Relaxed surfaces of BrAgIr2P2 (I4/mmm)

Miller indices refer to the conventional cell with roughly a = 3.9 Å, c = 15.4 Å. A slab's termination, or an adsorbate's site, needn't be the most stable one. Unless it was free, the lattice is the bulk crystal's, which may come from another functional.

A (001) slab (2 Ag, 2 Br, 4 Ir and 4 P atoms), relaxed in r2SCAN with the first 5 atoms held:
12
Lattice="3.9305 0 0 0 3.9305 0 0 0 27.2697" pbc="T T F"
Br 0 0 12.327
Ag 1.965 1.965 12.327
P 1.965 1.965 14.943
Ir 1.965 0 16.198
Ir 0 1.965 16.198
P 0 0 7.186
Ir 1.965 0 8.443
Ir 0 1.965 8.443
P 1.965 1.965 9.706
P 0 0 17.451
Ag 0 0 19.912
Br 1.965 1.965 20.512

A (314) slab (18 Ag, 18 Br, 36 Ir and 36 P atoms), relaxed in r2SCAN:
108
Lattice="12.4294 0 0 -2.4859 16.2648 0 0 0 25.051" pbc="T T F"
Br 0.055 3.467 5.441
Br -1.188 11.6 5.441
Br 7.717 3.164 6.902
Br 6.474 11.297 6.902
Ir -0.591 4.627 7.382
Ir -1.834 12.76 7.382
P 10.039 5.93 7.467
P 8.796 14.063 7.467
Ag 7.508 0.641 8.044
Ag 6.265 8.773 8.044
P 3.551 3.941 8.284
P 2.308 12.074 8.284
Ir 8.152 5.091 8.448
Ir 6.909 13.223 8.448
Ir 1.81 5.243 8.524
P 6.273 6.375 8.515
Ir 0.567 13.376 8.524
P 5.03 14.507 8.515
Ag 3.822 1.5 9.049
Ag 2.579 9.632 9.049
P 0.007 4.211 9.495
Ir 4.336 5.644 9.521
P -1.236 12.343 9.495
Ir 3.093 13.777 9.521
Ir 10.575 5.608 9.647
Ir 9.332 13.741 9.647
P 2.488 7.1 9.705
P 1.245 15.232 9.705
Br 6.321 1.854 10.105
Br 5.078 9.987 10.105
Ag 0.044 1.766 10.292
Ag -1.199 9.898 10.292
P 8.714 4.612 10.628
P 7.472 12.744 10.628
Ir 6.859 6.065 10.721
Ir 5.616 14.197 10.721
Ir 0.622 6.159 10.784
Ir -0.621 14.291 10.784
P 11.156 7.464 10.91
P 9.913 15.597 10.91
Br 2.546 2.199 11.316
Br 1.303 10.331 11.316
Ag 8.703 2.157 11.446
Ag 7.46 10.289 11.446
P 4.943 5.139 11.722
P 3.7 13.272 11.722
Ir 9.321 6.463 11.936
Ir 3.099 6.565 11.928
Ir 8.078 14.595 11.936
Ir 1.856 14.697 11.928
P 7.465 7.855 12.115
P 6.222 15.987 12.115
Ag 4.972 2.66 12.526
Br 11.186 2.66 12.526
Ag 3.729 10.792 12.526
Br 9.944 10.792 12.526
P 1.235 5.596 12.936
P -0.008 13.729 12.936
Ir 5.602 6.887 13.123
Ir -0.62 6.989 13.115
Ir 4.359 15.019 13.123
Ir -1.863 15.121 13.115
P 5.001 0.18 13.329
P 3.758 8.312 13.329
Ag 1.241 3.162 13.605
Ag -0.002 11.295 13.605
Br 7.397 3.12 13.735
Br 6.154 11.253 13.735
P 9.974 5.987 14.141
P 8.731 14.12 14.141
Ir 8.079 7.293 14.267
Ir 1.842 7.387 14.33
Ir 6.836 15.425 14.267
Ir 0.599 15.519 14.33
P 1.229 0.708 14.423
P -0.014 8.84 14.423
Ag 9.899 3.553 14.759
Ag 8.656 11.686 14.759
Br 3.622 3.465 14.946
Br 2.379 11.597 14.946
P 6.213 6.351 15.346
P 4.97 14.484 15.346
Ir 10.555 7.843 15.404
Ir 9.312 15.976 15.404
Ir 4.364 7.807 15.531
Ir 3.121 15.94 15.531
P 9.936 1.108 15.556
P 8.693 9.241 15.556
Ag 6.121 3.82 16.002
Ag 4.878 11.952 16.002
Ir 8.134 0.076 16.527
P 2.428 7.077 16.536
Ir 6.891 8.208 16.527
P 1.185 15.209 16.536
Ir 1.792 0.228 16.603
Ir 0.549 8.361 16.603
P 6.393 1.378 16.767
P 5.15 9.51 16.767
Ag 2.435 4.678 17.007
Ag 1.192 12.811 17.007
P 11.091 7.521 17.584
P 9.848 15.654 17.584
Ir 10.534 0.692 17.669
Ir 9.292 8.824 17.669
Br 2.227 2.155 18.149
Br 0.984 10.287 18.149
Br 9.889 1.852 19.61
Br 8.646 9.984 19.61

A (112) slab (10 Ag, 10 Br, 20 Ir and 20 P atoms), relaxed in r2SCAN with the first 24 atoms held:
60
Lattice="8.2268 0 0 0 11.1172 0 0 0 27.4795" pbc="T T F"
Ag 5.41 0 11.548
Ir 1.297 1.39 11.548
Br 5.41 2.779 11.548
Ir 1.297 4.169 11.548
Ag 5.41 5.559 11.548
Ir 1.297 6.948 11.548
Br 5.41 8.338 11.548
Ir 1.297 9.728 11.548
P 7.873 0 12.432
P 7.873 5.559 12.432
P 2.008 2.779 13.28
P 2.008 8.338 13.28
Br 4.471 0 14.164
Ir 0.358 1.39 14.164
Ag 4.471 2.779 14.164
Ir 0.358 4.169 14.164
Br 4.471 5.559 14.164
Ir 0.358 6.948 14.164
Ag 4.471 8.338 14.164
Ir 0.358 9.728 14.164
P 6.934 2.779 15.048
P 6.934 8.338 15.048
P 1.069 0 15.896
P 1.069 5.559 15.896
P 1.896 11.115 7.267
P 3.847 2.889 8.189
P 3.852 8.226 8.192
Br 6.353 0.005 8.731
Br 6.473 5.553 8.79
Ir 2.33 1.392 8.928
Ag 6.318 2.777 8.944
Ir 2.334 9.723 8.928
Ir 2.308 4.204 9.026
Ir 2.308 6.911 9.022
Ag 6.319 8.34 8.955
P 0.624 2.778 9.775
P 0.626 8.337 9.773
P 2.976 0 10.715
P 3.013 5.56 10.702
Ag 3.454 5.586 16.715
Ag 3.449 11.091 16.718
Ir 7.669 1.397 16.777
Br 3.433 2.782 16.754
Ir 7.667 4.164 16.777
Ir 7.644 6.955 16.778
Ir 7.639 9.724 16.779
Br 3.436 8.336 16.874
P 5.905 0.022 17.445
P 5.91 5.541 17.45
P 8.209 2.781 18.633
P 8.039 8.342 18.678
Ir 6.489 1.343 19.248
Ag 2.462 2.773 19.247
Ir 6.482 4.206 19.249
Ir 6.337 6.875 19.168
Ir 6.321 9.801 19.164
Ag 2.231 8.367 19.331
P 4.937 2.767 19.86
Br 4.257 6.492 20.493
Br 4.203 10.138 20.458

A (105) slab (10 Ag, 10 Br, 20 Ir and 20 P atoms), relaxed in r2SCAN:
60
Lattice="7.861 0 0 -1.9653 12.5105 0 0 0 26.5636" pbc="T T F"
Br 5.901 12.233 6.927
Ir 1.967 5.429 8.01
Ir 5.896 5.434 8.017
P 1.965 3.142 8.122
P 5.897 3.148 8.123
Ag -0.139 11.268 8.523
Ag 4.074 11.269 8.518
P 0.004 6.227 8.741
P 3.928 6.229 8.745
Br 1.968 9.657 8.7
Ir 0.002 3.934 9.132
Ir 3.93 3.937 9.135
Br 5.898 9.295 9.484
Ir 1.966 2.415 10.343
Ir 5.896 2.417 10.341
P 1.965 0.118 10.558
P 5.896 0.118 10.553
Ag 0.013 7.878 10.716
Ag 3.917 7.88 10.716
P 0.001 3.196 11.332
P 3.93 3.196 11.334
Ir -0.001 0.88 11.557
Ir 3.931 0.877 11.555
Br 1.965 6.476 11.941
Br 5.896 6.34 12.053
Ir 0.001 11.841 12.728
Ir 3.929 11.838 12.723
P 0.003 9.511 12.813
P 3.928 9.508 12.811
Ag 0 4.792 13.282
Ag 3.931 4.792 13.282
P -0.003 0.073 13.75
P 3.933 0.076 13.752
Ir 1.966 10.258 13.841
Ir 5.895 10.254 13.835
Br 1.965 3.245 14.511
Br 5.896 3.109 14.623
Ir 0.001 8.705 15.007
Ir 3.93 8.707 15.009
P -0.001 6.389 15.231
P 3.931 6.389 15.23
Ag -0.013 1.707 15.847
Ag 3.944 1.705 15.848
P 1.965 9.467 16.011
P 5.896 9.467 16.006
Ir 1.965 7.168 16.223
Ir 5.895 7.169 16.221
Br 1.963 0.289 17.079
Ir 3.931 5.648 17.428
Ir -0.002 5.651 17.431
P -0.004 3.358 17.823
P 3.933 3.356 17.819
Br 3.928 12.438 17.863
Ag 1.821 10.827 18.046
Ag 6.034 10.828 18.041
P 1.964 6.437 18.441
P 5.896 6.443 18.441
Ir 1.965 4.151 18.547
Ir 5.894 4.156 18.554
Br -0.005 9.863 19.637

A (101) slab (8 Ag, 8 Br, 16 Ir and 16 P atoms), relaxed in r2SCAN:
48
Lattice="7.861 0 0 -1.9653 7.9886 0 0 0 29.6389" pbc="T T F"
P 1.974 3.336 7.757
P 5.89 3.286 7.781
Br 4.022 6.584 7.949
Br -0.08 6.573 7.959
Ir -0.004 4.11 8.45
Ir 3.938 4.124 8.453
Ag -0.002 0.215 9.627
Ir 1.965 3.044 10.101
Ir 5.897 3.043 10.118
P 0.001 4.212 10.708
P 3.931 4.235 10.706
Ag 0.05 6.739 11.093
Ag 3.879 6.747 11.102
P 1.999 1.158 11.556
P 5.862 1.16 11.568
Ir 0.002 2.261 11.929
Ir 3.928 2.332 11.969
Br 1.964 6.146 12.968
Br 5.897 6.16 12.96
Ir 1.966 1.789 13.849
Ir 5.895 1.797 13.853
P 0.003 3.015 14.158
P 3.927 3.038 14.19
Ag -0.023 5.552 14.812
Ag 3.954 5.59 14.827
P 1.968 0.116 15.448
P 5.893 0.139 15.481
Ir 0.001 1.357 15.786
Ir 3.93 1.365 15.79
Br 1.966 4.996 16.671
Br 5.895 4.982 16.679
Ir 1.967 0.822 17.67
Ir 5.893 0.893 17.71
P 0.034 1.994 18.071
P 3.897 1.996 18.083
Ag 0.051 4.395 18.537
Ag 3.881 4.404 18.546
P 0 6.908 18.933
P 3.93 6.93 18.931
Ir -0.001 0.111 19.521
Ir 3.931 0.11 19.538
Ag 5.898 2.939 20.012
Ir -0.007 7.019 21.186
Ir 3.935 7.033 21.189
Br -0.091 4.559 21.689
Br 4.01 4.57 21.68
P 1.957 7.807 21.882
P 5.902 7.857 21.858
